Relaxed structures from a DFT study of these cases:
- an O vacancy with added NH near the interface of amorphous HfO2 on amorphous In2O3
- an O vacancy near the interface of amorphous HfO2 on amorphous In2O3

They can include metastable forms and reference structures, such as a clean host or a free molecule. Learned potentials proposed many of the starting structures, and made any amorphous part.

A periodic cell (HHf40In52NO157, charge +3, net moment 1 μB), relaxed in r2SCAN:
251
Lattice="11 0 0 0 11 0 0 0 26.2338" pbc="T T T"
Hf 7.718 8.196 0.225
O 5.868 9.524 0.21
Hf 5.535 5.56 0.292
O 9.53 7.2 0.272
O 10.967 4.604 0.41
O 1.076 0.869 0.546
O 3.85 6.529 0.516
In 1.784 5.719 0.624
In 9.832 0.264 0.653
O 7.73 0.913 0.737
O 2.708 3.718 0.976
O 2.804 9.713 1.126
In 5.724 0.388 1.371
In 0.752 2.931 1.393
In 4.354 8.354 1.426
O 3.776 1.315 1.569
O 6.448 7.264 1.611
O 8.671 9.397 1.65
O 9.899 2.024 1.899
In 10.726 8.371 1.894
In 7.916 2.903 2.023
O 5.569 4.656 2.051
O 1.498 7.281 2.09
In 2.129 0.188 2.464
O 6.096 2.05 2.639
In 4.203 3.106 2.67
O 0.978 4.764 2.882
O 0.193 10.221 3.041
O 8.179 4.726 3.143
O 5.57 10.157 3.155
O 1.339 1.978 3.283
In 7.465 9.247 3.3
In 6.305 6.049 3.441
O 4.295 7.454 3.394
In 10.125 5.386 3.571
O 9.999 7.492 3.708
In 2.366 6.453 3.764
In 10.271 1.486 3.94
O 8.238 2.022 4.074
O 3.507 4.531 4.136
O 7.099 7.645 4.462
O 2.666 10.575 4.487
In 6.322 0.979 4.579
O 4.336 2.011 4.633
In 1.604 3.607 4.621
In 4.224 9.049 4.819
O 10.428 3.482 4.87
O 7.867 10.467 4.922
In 0.772 9.597 5.004
O 2.233 8.066 5.236
In 8.137 3.742 5.294
O 6.324 5.074 5.382
O 1.312 5.601 5.527
In 8.887 7.58 5.575
O 10.709 0.488 5.697
O 9.191 5.558 5.667
In 4.768 3.706 5.816
In 3.217 0.866 6.119
O 5.091 10.667 6.102
O 6.692 2.452 6.232
O 1.869 2.586 6.437
O 10.336 8.889 6.459
O 4.581 7.898 6.63
In 8.98 10.583 6.638
In 10.777 4.839 6.816
In 2.619 6.732 6.925
O 4.117 5.178 7.221
In 5.968 6.328 7.155
O 7.546 7.905 7.158
In 0.334 1.61 7.523
O 4.234 2.296 7.487
O 1.874 10.889 7.582
O 9.817 3.141 7.672
In 5.712 9.37 7.782
In 6.074 1.448 7.954
O 1.476 4.991 8.122
O 7.413 10.789 8.082
O 10.127 0.107 8.396
In 2.929 3.603 8.464
O 9.808 6.001 8.486
O 1.589 7.685 8.463
In 0.406 9.364 8.489
O 7.185 5.162 8.625
O 4.713 10.899 9.012
In 8.175 7.252 9.069
O 5.935 7.714 9.083
O 1.511 2.129 9.362
In 9.026 4.062 9.383
In 2.686 0.322 9.554
In 0.614 6.168 9.563
O 9.629 8.771 9.646
O 6.51 2.224 9.849
In 8.674 10.867 9.947
O 4.052 4.185 10.085
In 6.074 4.305 10.184
O 1.375 9.933 10.39
O 10.684 4.55 10.601
O 9.385 1.849 10.68
In 5.47 0.725 10.908
O 6.751 10.089 10.917
In 0.39 2.638 11.111
In 5.672 7.875 11.096
O 7.887 7.343 11.225
O 7.927 4.291 11.283
O 3.516 1.021 11.4
O 3.603 7.324 11.353
O 0.617 7.022 11.46
O 5.751 5.771 11.742
In 9.788 8.189 11.723
In 2.032 8.579 11.788
O 1.94 4.095 11.938
In 3.681 5.261 11.856
O 9.134 10.251 11.98
In 8.386 2.622 12.403
O 6.62 1.128 12.798
In 0.206 5.33 12.763
In 7.629 5.844 12.81
O 0.86 1.419 12.875
In 2.921 2.343 12.957
In 7.31 9.986 13.018
O 4.702 3.402 13.122
O 10.249 3.539 13.073
O 5.81 8.613 13.081
H 5.999 1.652 13.341
O 9.508 6.737 13.34
O 0.236 8.982 13.286
In 10.38 10.895 13.475
O 3.102 8.919 13.56
O 3.856 5.801 14.031
O 9.065 1.48 14.078
O 7.366 3.82 14.172
O 1.662 3.755 14.44
Hf 4.489 7.748 14.391
O 3.478 0.969 14.489
O 6.364 6.333 14.551
O 8.807 9.395 14.611
Hf 0.177 2.559 14.685
O 0.742 6.273 14.669
In 2.127 10.324 14.715
Hf 5.359 4.271 14.77
Hf 10.482 7.872 15.048
O 0.427 0.456 15.287
Hf 2.385 5.41 15.521
Hf 8.077 2.436 15.624
O 1.169 8.723 15.721
N 6.25 9.944 15.72
O 6.014 2.286 15.834
O 9.757 3.65 15.776
O 5.822 8.623 15.781
O 3.7 3.806 15.986
Hf 4.621 0.675 16.098
O 9.051 6.472 16.145
O 3.403 7.164 16.149
O 3.549 9.919 16.28
Hf 7.079 6.861 16.461
O 9.107 0.904 16.598
Hf 8.364 10.037 16.554
O 0.951 2.446 16.687
O 5.786 5.269 16.713
O 9.988 8.975 16.929
O 6.214 10.64 17.128
Hf 2.403 8.549 17.319
Hf 9.379 4.823 17.36
O 1.825 5.059 17.398
Hf 0.139 0.839 17.521
O 7.999 3.308 17.524
O 3.555 1.21 17.631
O 7.471 8.452 17.57
Hf 2.615 3.136 17.715
O 0.824 7.417 18.122
O 1.282 10.268 18.098
Hf 6.298 4.095 18.191
O 7.656 5.743 18.29
O 4.502 3.383 18.59
O 10.654 4.53 18.786
O 8.549 10.35 18.753
O 1.494 1.663 19.02
O 10.05 1.654 19.041
Hf 10.328 8.649 18.99
Hf 6.595 9.714 19.07
O 3.269 9.061 19.181
Hf 2.927 0.142 19.425
Hf 1.31 5.847 19.385
O 5.873 7.945 19.474
O 2.185 3.895 19.649
O 3.252 6.269 19.599
O 5.058 10.889 19.727
O 9.081 7.384 19.84
Hf 0.246 2.984 20.17
O 6.141 4.595 20.156
Hf 7.198 6.528 20.305
Hf 8.962 0.617 20.436
O 10.543 10.049 20.395
O 7.24 1.867 20.562
Hf 4.123 3.683 20.567
O 0.522 7.573 20.588
Hf 4.052 7.7 20.578
O 3.68 1.709 20.802
O 7.217 10.264 20.991
O 0.35 4.986 21.163
O 8.509 5.186 21.243
O 2.011 10.744 21.227
O 9.612 2.521 21.357
Hf 5.664 0.818 21.508
O 5.519 6.74 21.573
Hf 7.513 3.538 21.842
Hf 9.947 6.594 21.868
Hf 0.908 9.165 21.854
O 1.133 2.52 21.982
O 3.244 4.769 21.981
O 7.866 7.617 22.007
O 5.418 2.873 22.131
O 2.795 8.074 22.092
O 9.281 0.196 22.394
O 10.046 8.58 22.673
O 4.299 10.93 22.676
Hf 2.527 1.108 22.818
Hf 8.059 9.613 22.897
Hf 1.356 4.486 23.027
O 6.503 4.828 23.163
O 0.672 6.506 23.181
Hf 10.26 1.812 23.306
Hf 6.559 6.838 23.439
O 6.798 0.356 23.471
O 8.241 2.823 23.522
Hf 4.483 4.439 23.625
O 6.18 8.864 23.605
O 0.833 0.582 23.736
O 3.031 2.862 23.8
O 9.223 6.31 23.878
O 1.201 9.047 23.889
O 10.788 3.691 23.994
O 4.641 6.451 24.063
Hf 2.667 7.334 24.085
O 2.541 5.255 24.491
Hf 5.055 10.336 24.519
Hf 10.487 7.91 24.723
O 3.16 0.469 24.825
O 8.576 9.039 24.792
O 3.561 8.953 24.939
O 9.389 1.146 25.027
Hf 7.456 1.805 25.109
In 9.405 4.774 25.315
O 6.96 6.558 25.444
O 5.009 3.909 25.502
O 5.503 1.165 25.552
O 1.272 7.343 25.618
Hf 1.814 10.148 25.595
In 3.561 2.284 25.867
O 7.866 3.61 26.177
O 10.893 9.53 26.231

A periodic cell (HHf40In52NO157, charge +3, net moment 1 μB), relaxed in r2SCAN:
251
Lattice="11 0 0 0 11 0 0 0 26.2338" pbc="T T T"
Hf 7.702 8.172 0.206
O 5.823 9.497 0.238
Hf 5.596 5.475 0.313
O 9.514 7.206 0.284
O 10.948 4.588 0.396
In 1.796 5.683 0.512
O 3.894 6.433 0.512
O 1.046 0.853 0.556
In 9.805 0.247 0.651
O 7.691 0.912 0.747
O 2.678 3.685 0.993
O 2.771 9.679 1.121
In 5.685 0.358 1.38
In 0.714 2.922 1.407
In 4.306 8.291 1.35
O 3.74 1.285 1.584
O 6.472 7.213 1.613
O 8.646 9.4 1.646
O 9.863 2.004 1.918
In 10.714 8.33 1.865
In 7.874 2.876 2.031
O 1.481 7.206 2.038
O 5.571 4.61 2.097
In 2.086 0.159 2.451
O 6.057 2.019 2.655
In 4.169 3.081 2.676
O 0.921 4.709 2.901
O 0.18 10.164 3.041
O 8.154 4.7 3.173
O 5.574 10.182 3.223
O 1.296 1.942 3.304
In 7.462 9.245 3.3
In 6.266 6.057 3.449
O 4.279 7.452 3.364
In 10.096 5.373 3.585
In 2.341 6.42 3.724
O 9.988 7.478 3.712
In 10.234 1.474 3.962
O 8.199 1.997 4.09
O 3.469 4.522 4.142
O 7.079 7.647 4.465
O 2.641 10.559 4.498
In 6.288 0.956 4.586
In 1.564 3.583 4.627
O 4.293 2.012 4.653
In 4.211 9.046 4.801
O 10.379 3.46 4.914
In 0.744 9.565 5.002
O 7.852 10.44 4.956
O 2.219 8.037 5.195
In 8.086 3.74 5.279
O 6.278 5.08 5.393
O 1.262 5.59 5.511
In 8.864 7.573 5.574
O 10.675 0.463 5.709
O 9.152 5.55 5.692
In 4.723 3.707 5.833
In 3.172 0.865 6.121
O 5.061 10.68 6.141
O 6.642 2.449 6.228
O 1.815 2.565 6.438
O 10.309 8.876 6.466
O 4.558 7.902 6.624
In 8.949 10.566 6.675
In 10.743 4.802 6.816
In 2.589 6.713 6.886
In 5.94 6.336 7.168
O 7.528 7.897 7.162
O 4.097 5.181 7.251
In 0.3 1.591 7.539
O 4.172 2.316 7.511
O 1.846 10.891 7.59
O 9.794 3.125 7.713
In 5.667 9.358 7.822
In 6.015 1.428 7.933
O 1.467 4.981 8.086
O 7.374 10.779 8.12
O 10.085 0.098 8.424
O 1.526 7.684 8.381
In 2.906 3.611 8.545
O 9.773 5.966 8.528
In 0.38 9.376 8.508
O 7.145 5.162 8.623
O 4.691 10.911 9.015
In 8.138 7.234 9.07
O 5.923 7.716 9.123
O 1.474 2.118 9.391
In 9.007 4.045 9.416
In 0.615 6.167 9.519
In 2.673 0.319 9.558
O 9.579 8.796 9.659
O 6.411 2.3 9.777
In 8.598 10.789 10.02
O 3.948 4.28 10.202
In 6.007 4.353 10.179
O 1.376 9.919 10.372
O 10.8 4.444 10.547
O 9.273 1.768 10.667
In 5.486 0.76 10.914
O 6.641 10.019 10.963
In 0.248 2.468 11.124
O 7.907 7.288 11.194
O 3.613 7.423 11.225
In 5.713 7.979 11.185
O 3.513 1.102 11.342
O 7.917 4.257 11.271
O 0.598 7.016 11.381
In 9.746 8.204 11.726
O 5.767 5.798 11.755
In 2.022 8.588 11.828
In 3.714 5.478 11.971
O 8.952 10.177 12.137
O 2.034 4.207 12.201
In 8.264 2.531 12.428
In 0.149 5.295 12.642
O 6.557 1.252 12.663
O 0.855 1.349 12.817
In 7.668 5.829 12.759
In 2.887 2.269 12.96
H 5.429 2.655 13.029
O 10.254 3.476 12.977
O 4.744 3.347 13.205
O 5.897 8.549 13.25
O 0.261 8.93 13.172
In 7.08 10.256 13.242
O 9.561 6.678 13.29
O 3.143 8.999 13.542
In 10.329 10.767 13.563
O 9.135 1.456 14.057
O 4.095 5.936 14.142
O 7.268 3.562 14.164
O 1.715 3.648 14.323
O 0.92 6.227 14.424
O 3.514 0.997 14.487
Hf 0.045 2.481 14.679
O 6.856 6.08 14.66
Hf 4.552 8.069 14.761
In 2.175 10.336 14.756
Hf 5.505 4.426 14.915
Hf 10.574 7.708 14.933
O 9.115 9.245 14.886
O 0.489 0.438 15.22
N 6.865 0.271 15.383
Hf 2.465 5.462 15.498
Hf 7.943 2.281 15.676
O 9.695 3.655 15.664
O 1.106 8.707 15.739
O 3.652 3.87 15.935
Hf 4.744 0.824 16.029
O 6.044 8.329 16.037
O 3.832 9.786 16.036
O 5.916 2.7 16.245
O 3.325 7.166 16.241
O 9.391 6.552 16.273
Hf 7.248 6.912 16.524
O 9.317 1.052 16.574
O 0.965 2.462 16.581
Hf 8.483 10.195 16.601
O 5.757 5.425 16.757
O 6.424 10.848 16.83
Hf 9.446 4.744 17.312
O 1.748 5.089 17.332
Hf 2.383 8.576 17.366
O 10.3 9.851 17.421
Hf 0.194 0.762 17.516
O 8.053 3.269 17.532
O 3.663 1.268 17.573
Hf 2.583 3.159 17.673
O 8.06 8.504 17.762
O 1.746 10.459 17.84
Hf 6.277 4.049 18.069
O 0.805 7.5 18.141
O 7.722 5.679 18.258
O 4.433 3.483 18.569
O 8.183 10.816 18.726
O 10.665 4.477 18.791
O 1.55 1.699 18.972
Hf 10.174 8.525 18.954
Hf 6.558 9.764 19.04
O 10.143 1.585 19.097
O 3.354 9.074 19.166
Hf 2.992 0.191 19.366
Hf 1.274 5.84 19.381
O 5.949 7.894 19.375
O 2.162 3.924 19.635
O 3.211 6.285 19.56
O 5.083 10.98 19.644
O 9.092 7.187 19.946
O 6.165 4.511 20.108
Hf 0.261 2.961 20.169
Hf 7.19 6.443 20.257
O 10.416 9.941 20.3
Hf 8.918 0.667 20.414
Hf 4.123 3.703 20.544
Hf 4.073 7.682 20.527
O 0.502 7.523 20.585
O 7.209 1.849 20.652
O 3.683 1.727 20.799
O 7.116 10.178 20.991
O 0.326 4.959 21.174
O 1.947 10.752 21.15
O 8.464 5.145 21.326
O 9.59 2.525 21.368
Hf 5.629 0.82 21.511
O 5.507 6.68 21.51
Hf 0.867 9.148 21.78
Hf 7.47 3.522 21.882
Hf 9.922 6.546 21.868
O 1.123 2.495 21.979
O 3.213 4.751 21.983
O 7.822 7.592 22.02
O 2.789 8.081 22.019
O 5.376 2.874 22.165
O 9.254 0.157 22.376
O 10.024 8.548 22.655
O 4.255 10.894 22.656
Hf 2.486 1.077 22.794
Hf 8.034 9.569 22.863
Hf 1.337 4.453 23.023
O 6.46 4.806 23.218
O 0.688 6.488 23.173
Hf 10.223 1.777 23.296
Hf 6.486 6.828 23.401
O 6.758 0.357 23.47
O 8.231 2.833 23.57
Hf 4.445 4.407 23.63
O 6.149 8.853 23.617
O 0.802 0.567 23.736
O 2.985 2.833 23.805
O 1.184 9.043 23.826
O 9.253 6.283 23.912
O 10.781 3.646 23.996
O 4.562 6.447 23.965
Hf 2.629 7.321 24.002
O 2.498 5.237 24.518
Hf 5.017 10.32 24.503
Hf 10.467 7.893 24.698
O 3.125 0.436 24.817
O 8.557 9.021 24.777
O 3.533 8.917 24.927
O 9.346 1.122 25.031
Hf 7.412 1.775 25.107
In 9.381 4.704 25.288
O 6.91 6.566 25.415
O 4.964 3.875 25.515
O 5.462 1.132 25.565
O 1.277 7.383 25.596
Hf 1.786 10.096 25.567
In 3.508 2.245 25.868
O 7.792 3.626 26.203
O 10.87 9.52 26.221

A periodic cell (HHf40In52NO157, charge +3, net moment 1 μB), relaxed in r2SCAN:
251
Lattice="11 0 0 0 11 0 0 0 26.2338" pbc="T T T"
Hf 7.711 8.173 0.209
O 5.84 9.495 0.239
Hf 5.598 5.478 0.312
O 9.524 7.193 0.277
O 10.959 4.588 0.407
In 1.805 5.684 0.531
O 3.901 6.44 0.519
In 9.816 0.244 0.65
O 1.061 0.844 0.561
O 7.704 0.906 0.751
O 2.692 3.683 0.992
O 2.791 9.673 1.133
In 5.7 0.355 1.385
In 0.731 2.917 1.408
In 4.33 8.291 1.372
O 3.755 1.281 1.587
O 6.483 7.217 1.621
O 8.661 9.39 1.647
O 9.881 1.999 1.914
In 10.725 8.327 1.871
In 7.891 2.87 2.033
O 5.584 4.605 2.09
O 1.492 7.207 2.051
In 2.106 0.155 2.46
O 6.074 2.014 2.659
In 4.186 3.074 2.678
O 0.947 4.707 2.9
O 0.196 10.163 3.045
O 8.173 4.691 3.164
O 5.583 10.164 3.214
O 1.316 1.938 3.301
In 7.468 9.223 3.296
In 6.301 6.035 3.448
O 4.292 7.441 3.373
In 10.115 5.36 3.577
In 2.361 6.413 3.732
O 9.993 7.466 3.703
In 10.254 1.461 3.955
O 8.22 1.988 4.088
O 3.489 4.51 4.139
O 7.09 7.631 4.47
O 2.66 10.55 4.502
In 6.309 0.945 4.588
O 4.313 1.997 4.65
In 1.585 3.576 4.628
In 4.227 9.034 4.807
O 10.404 3.448 4.899
O 7.874 10.43 4.937
In 0.767 9.558 5.002
O 2.236 8.029 5.206
In 8.12 3.72 5.293
O 6.311 5.06 5.39
O 1.285 5.58 5.513
In 8.885 7.559 5.569
O 10.699 0.454 5.704
O 9.177 5.537 5.674
In 4.752 3.692 5.824
In 3.197 0.851 6.127
O 5.083 10.667 6.135
O 6.668 2.433 6.231
O 1.841 2.558 6.44
O 10.334 8.861 6.458
O 4.577 7.9 6.629
In 8.973 10.546 6.655
In 10.763 4.806 6.815
In 2.605 6.703 6.897
O 4.112 5.176 7.215
In 5.959 6.329 7.152
O 7.552 7.892 7.153
In 0.317 1.583 7.53
O 4.202 2.296 7.496
O 1.872 10.878 7.6
O 9.8 3.113 7.678
In 5.689 9.357 7.817
In 6.04 1.42 7.943
O 1.478 4.968 8.096
O 7.401 10.771 8.091
O 10.116 0.077 8.405
O 1.553 7.66 8.406
In 2.915 3.586 8.508
O 9.801 5.969 8.491
In 0.417 9.358 8.51
O 7.184 5.153 8.599
O 4.709 10.905 9.027
In 8.173 7.224 9.057
O 5.949 7.702 9.1
O 1.48 2.11 9.37
In 9.008 4.023 9.389
In 0.619 6.142 9.54
In 2.688 0.321 9.579
O 9.616 8.77 9.648
O 6.464 2.266 9.792
In 8.645 10.81 9.973
O 4.041 4.267 10.082
In 6.061 4.341 10.165
O 1.407 9.901 10.389
O 10.72 4.476 10.549
O 9.309 1.791 10.641
In 5.487 0.768 10.932
O 6.702 10.045 10.899
In 0.293 2.538 11.11
In 5.738 7.944 11.145
O 7.914 7.28 11.193
O 3.641 7.423 11.205
O 7.913 4.249 11.267
O 3.518 1.124 11.364
O 0.633 6.995 11.414
O 5.75 5.786 11.747
In 9.783 8.168 11.711
In 3.668 5.426 11.817
In 2.05 8.565 11.84
O 2.016 4.164 11.922
O 9.064 10.19 12.06
In 8.298 2.537 12.409
O 6.597 1.207 12.714
In 0.237 5.243 12.689
O 0.826 1.377 12.821
In 7.657 5.798 12.783
In 2.822 2.389 12.945
O 10.223 3.478 12.996
H 5.419 2.535 13.062
In 7.201 10.208 13.062
O 4.776 3.271 13.207
O 5.923 8.624 13.182
O 0.273 8.952 13.198
O 9.548 6.672 13.292
In 10.354 10.823 13.548
O 3.179 8.873 13.591
O 9.07 1.45 14.077
O 3.999 5.793 14.06
O 7.31 3.723 14.159
O 3.402 1.027 14.448
O 1.613 3.713 14.4
O 0.878 6.272 14.462
O 6.578 6.259 14.575
Hf 4.654 7.795 14.602
Hf 0.109 2.514 14.705
In 2.16 10.277 14.697
O 9.01 9.305 14.83
Hf 5.449 4.392 14.893
Hf 10.542 7.741 14.918
O 0.498 0.445 15.236
Hf 2.413 5.396 15.482
N 6.662 0.159 15.583
Hf 8.022 2.395 15.662
O 9.691 3.685 15.69
O 1.067 8.726 15.759
Hf 4.574 0.844 16.013
O 3.665 3.818 15.953
O 5.891 8.322 16.048
O 3.309 7.165 16.137
O 5.973 2.665 16.194
O 9.295 6.586 16.237
O 3.705 9.937 16.154
Hf 7.17 6.949 16.524
O 9.245 1.05 16.584
Hf 8.454 10.185 16.626
O 0.897 2.443 16.677
O 5.764 5.398 16.73
O 6.309 10.816 16.882
Hf 9.428 4.807 17.338
O 1.756 5.078 17.348
Hf 2.439 8.602 17.31
O 10.244 9.805 17.401
Hf 0.163 0.747 17.55
O 3.591 1.285 17.62
O 8.068 3.311 17.553
Hf 2.551 3.146 17.706
O 7.919 8.526 17.731
O 1.643 10.401 17.976
Hf 6.27 4.05 18.073
O 0.849 7.486 18.139
O 7.69 5.715 18.256
O 4.431 3.48 18.573
O 8.144 10.832 18.726
O 10.652 4.516 18.805
O 1.516 1.683 19.031
Hf 10.261 8.526 18.985
O 10.104 1.608 19.097
Hf 6.537 9.755 19.091
O 3.378 9.047 19.157
Hf 2.962 0.177 19.396
Hf 1.296 5.845 19.379
O 5.933 7.884 19.399
O 2.149 3.915 19.649
O 3.245 6.234 19.596
O 5.066 10.985 19.67
O 9.105 7.218 19.918
O 6.17 4.522 20.105
Hf 0.241 2.974 20.179
Hf 7.196 6.452 20.263
O 10.431 9.967 20.307
Hf 8.902 0.675 20.419
Hf 4.118 3.72 20.548
Hf 4.072 7.67 20.539
O 0.521 7.541 20.59
O 7.201 1.857 20.656
O 3.674 1.741 20.819
O 7.113 10.184 21.011
O 0.331 4.975 21.184
O 1.96 10.747 21.184
O 8.475 5.156 21.316
O 9.577 2.536 21.374
Hf 5.615 0.838 21.522
O 5.518 6.678 21.527
Hf 0.882 9.156 21.812
Hf 7.477 3.531 21.883
Hf 9.929 6.557 21.872
O 1.107 2.503 21.992
O 3.209 4.756 21.996
O 7.836 7.601 22.015
O 2.793 8.079 22.037
O 5.377 2.891 22.166
O 9.253 0.168 22.378
O 10.032 8.558 22.662
O 4.258 10.903 22.671
Hf 2.486 1.089 22.811
Hf 8.042 9.58 22.877
Hf 1.335 4.462 23.034
O 6.474 4.809 23.223
O 0.682 6.499 23.188
Hf 10.224 1.788 23.301
Hf 6.508 6.828 23.408
O 6.763 0.358 23.483
O 8.227 2.826 23.567
Hf 4.453 4.413 23.633
O 6.161 8.852 23.626
O 0.8 0.569 23.736
O 2.989 2.84 23.816
O 1.196 9.045 23.846
O 9.244 6.29 23.905
O 10.774 3.66 24.005
O 4.581 6.447 23.983
Hf 2.644 7.322 24.022
O 2.505 5.242 24.524
Hf 5.028 10.321 24.512
Hf 10.478 7.893 24.705
O 3.128 0.437 24.827
O 8.57 9.025 24.785
O 3.547 8.919 24.937
O 9.355 1.125 25.035
Hf 7.421 1.778 25.113
In 9.387 4.727 25.308
O 6.924 6.562 25.423
O 4.977 3.874 25.514
O 5.47 1.133 25.573
O 1.287 7.382 25.609
Hf 1.801 10.094 25.589
In 3.522 2.245 25.873
O 7.807 3.624 26.205
O 10.879 9.515 26.229

A periodic cell (HHf40In52NO157, charge +2, net moment 2 μB), relaxed in r2SCAN:
251
Lattice="11 0 0 0 11 0 0 0 26.2338" pbc="T T T"
O 10.863 9.519 -0.002
Hf 7.703 8.161 0.204
Hf 5.634 5.455 0.317
O 9.513 7.187 0.276
O 5.815 9.484 0.272
O 10.946 4.594 0.416
In 1.806 5.678 0.503
O 3.919 6.409 0.499
O 1.035 0.853 0.574
In 9.799 0.248 0.655
O 7.691 0.916 0.758
O 2.682 3.684 0.994
O 2.756 9.686 1.122
In 4.268 8.277 1.321
In 5.687 0.355 1.4
In 0.719 2.92 1.407
O 3.743 1.286 1.599
O 6.515 7.168 1.608
O 8.652 9.396 1.641
O 9.867 2.008 1.921
In 10.73 8.327 1.858
In 7.88 2.877 2.035
O 1.508 7.21 2.027
O 5.581 4.596 2.105
In 2.089 0.162 2.456
O 6.067 2.018 2.664
In 4.176 3.078 2.684
O 0.947 4.719 2.9
O 0.191 10.16 3.049
O 8.171 4.696 3.169
O 5.597 10.19 3.247
O 1.307 1.948 3.303
O 4.293 7.461 3.339
In 7.481 9.243 3.3
In 6.303 6.044 3.445
In 10.112 5.37 3.573
In 2.362 6.419 3.716
O 9.993 7.474 3.694
In 10.248 1.473 3.96
O 8.216 1.994 4.091
O 3.484 4.525 4.141
O 7.089 7.647 4.465
O 2.663 10.562 4.502
In 6.31 0.956 4.588
In 1.577 3.588 4.629
O 4.307 2.011 4.652
In 4.234 9.047 4.786
O 10.395 3.464 4.893
In 0.77 9.57 5.006
O 7.881 10.435 4.955
O 2.243 8.038 5.185
In 8.123 3.733 5.293
O 6.309 5.074 5.388
O 1.28 5.597 5.505
In 8.88 7.576 5.568
O 10.7 0.465 5.707
O 9.175 5.557 5.672
In 4.747 3.708 5.823
In 3.192 0.864 6.131
O 5.092 10.694 6.143
O 6.668 2.45 6.218
O 1.837 2.56 6.426
O 10.334 8.871 6.456
O 4.588 7.91 6.605
In 8.979 10.559 6.674
In 10.763 4.837 6.819
In 2.614 6.713 6.879
O 4.12 5.193 7.219
In 5.965 6.335 7.162
O 7.547 7.901 7.159
In 0.322 1.605 7.538
O 4.203 2.314 7.49
O 1.866 10.886 7.6
O 9.8 3.134 7.662
In 5.693 9.362 7.804
In 6.038 1.415 7.908
O 1.496 4.97 8.081
O 7.402 10.771 8.117
O 10.117 0.106 8.409
O 1.558 7.674 8.375
In 2.94 3.605 8.539
O 9.821 5.996 8.494
In 0.413 9.366 8.511
O 7.194 5.18 8.601
O 4.686 10.904 9.004
In 8.174 7.242 9.067
O 5.931 7.733 9.109
O 1.5 2.124 9.363
In 9.048 4.032 9.394
In 0.662 6.149 9.535
In 2.666 0.32 9.594
O 9.608 8.81 9.627
O 6.501 2.254 9.743
In 8.657 10.857 10.004
O 4.062 4.244 10.114
In 6.081 4.319 10.163
O 1.406 9.883 10.387
O 10.752 4.492 10.536
O 9.388 1.822 10.667
In 5.448 0.779 10.864
O 6.67 10.092 10.993
In 5.628 7.891 11.147
In 0.415 2.596 11.162
O 7.957 4.287 11.246
O 7.922 7.364 11.185
O 3.566 7.3 11.266
O 3.504 1.109 11.388
O 0.622 7.026 11.383
O 5.798 5.79 11.699
In 9.815 8.205 11.69
O 1.992 4.125 11.938
In 2.054 8.561 11.868
In 3.752 5.295 11.98
O 9.06 10.213 12.064
In 8.408 2.612 12.419
O 6.561 1.405 12.557
In 0.285 5.293 12.682
In 7.692 5.88 12.712
O 0.911 1.39 12.878
O 10.283 3.523 13.01
H 6.008 2.045 13.052
In 2.939 2.362 13.064
In 7.21 9.998 13.105
O 4.645 3.547 13.161
O 5.856 8.448 13.169
O 0.265 8.951 13.181
O 9.599 6.696 13.267
O 3.169 9.066 13.556
In 10.387 10.817 13.554
O 9.166 1.466 14.051
O 7.254 3.468 14.136
O 4.076 5.996 14.18
O 0.942 6.311 14.447
O 1.655 3.732 14.454
O 3.664 1.024 14.582
O 6.868 5.976 14.604
Hf 0.14 2.543 14.714
N 7.015 0.353 14.799
Hf 5.46 4.338 14.83
Hf 4.513 8.047 14.755
O 8.993 9.257 14.79
In 2.239 10.426 14.797
Hf 10.567 7.746 14.923
O 0.496 0.469 15.261
Hf 2.47 5.433 15.507
Hf 7.987 2.316 15.677
O 9.678 3.625 15.693
O 1.119 8.758 15.702
O 6.163 8.371 15.836
O 3.678 3.869 15.996
O 3.832 9.758 16.099
Hf 4.825 0.69 16.232
O 5.942 2.59 16.247
O 9.359 6.52 16.215
O 3.317 7.177 16.288
Hf 7.231 6.856 16.439
O 9.135 0.924 16.607
Hf 8.318 10.074 16.579
O 0.862 2.423 16.71
O 5.748 5.41 16.721
O 6.35 10.74 17.245
Hf 9.426 4.758 17.327
O 1.712 5.07 17.341
O 10.214 9.745 17.26
Hf 2.297 8.553 17.366
Hf 0.091 0.706 17.53
O 8.036 3.285 17.544
O 3.618 1.218 17.616
Hf 2.543 3.141 17.674
O 8.009 8.389 17.71
O 1.648 10.439 17.877
Hf 6.238 4.044 18.041
O 0.703 7.496 18.132
O 7.701 5.678 18.245
O 4.412 3.426 18.576
O 10.621 4.482 18.823
Hf 10.063 8.604 18.94
O 8.373 10.476 18.875
O 1.49 1.652 19.037
O 10.057 1.589 19.095
Hf 6.522 9.767 19.058
O 3.244 9.049 19.188
Hf 2.918 0.159 19.42
Hf 1.225 5.841 19.375
O 5.886 7.904 19.357
O 2.125 3.906 19.63
O 3.17 6.264 19.562
O 4.995 10.889 19.786
O 9.055 7.22 19.95
O 6.135 4.521 20.082
Hf 0.226 2.945 20.169
Hf 7.16 6.451 20.221
O 10.515 9.966 20.301
Hf 8.892 0.646 20.464
Hf 4.093 3.693 20.538
Hf 4.038 7.672 20.507
O 7.191 1.848 20.624
O 0.477 7.488 20.596
O 3.648 1.731 20.829
O 7.098 10.255 21.071
O 0.3 4.947 21.191
O 1.954 10.742 21.227
O 8.429 5.162 21.308
O 9.565 2.529 21.387
Hf 5.608 0.817 21.536
O 5.491 6.68 21.493
Hf 0.861 9.114 21.768
Hf 7.454 3.526 21.867
Hf 9.899 6.549 21.857
O 1.083 2.486 22.007
O 3.187 4.745 21.984
O 7.795 7.617 22.017
O 2.784 8.071 22.027
O 5.368 2.889 22.158
O 9.279 0.153 22.402
O 10.012 8.547 22.647
O 4.256 10.923 22.715
Hf 2.47 1.083 22.828
Hf 8.021 9.578 22.885
Hf 1.317 4.462 23.023
O 6.45 4.813 23.214
O 0.677 6.5 23.178
Hf 10.22 1.8 23.315
Hf 6.463 6.835 23.378
O 6.769 0.36 23.54
O 8.206 2.832 23.564
Hf 4.434 4.415 23.62
O 6.145 8.859 23.653
O 0.8 0.602 23.817
O 2.983 2.84 23.817
O 1.171 9.057 23.829
O 9.244 6.29 23.905
O 4.54 6.457 23.938
O 10.761 3.671 24.016
Hf 2.62 7.328 24.004
O 2.486 5.243 24.521
Hf 5.016 10.327 24.538
Hf 10.464 7.894 24.688
O 8.571 9.032 24.794
O 3.127 0.445 24.854
O 3.523 8.919 24.945
O 9.342 1.157 25.055
Hf 7.404 1.784 25.112
In 9.374 4.74 25.314
O 6.902 6.574 25.394
O 4.971 3.877 25.503
O 5.457 1.139 25.601
O 1.267 7.382 25.601
Hf 1.766 10.114 25.563
In 3.52 2.256 25.877
O 7.771 3.664 26.217
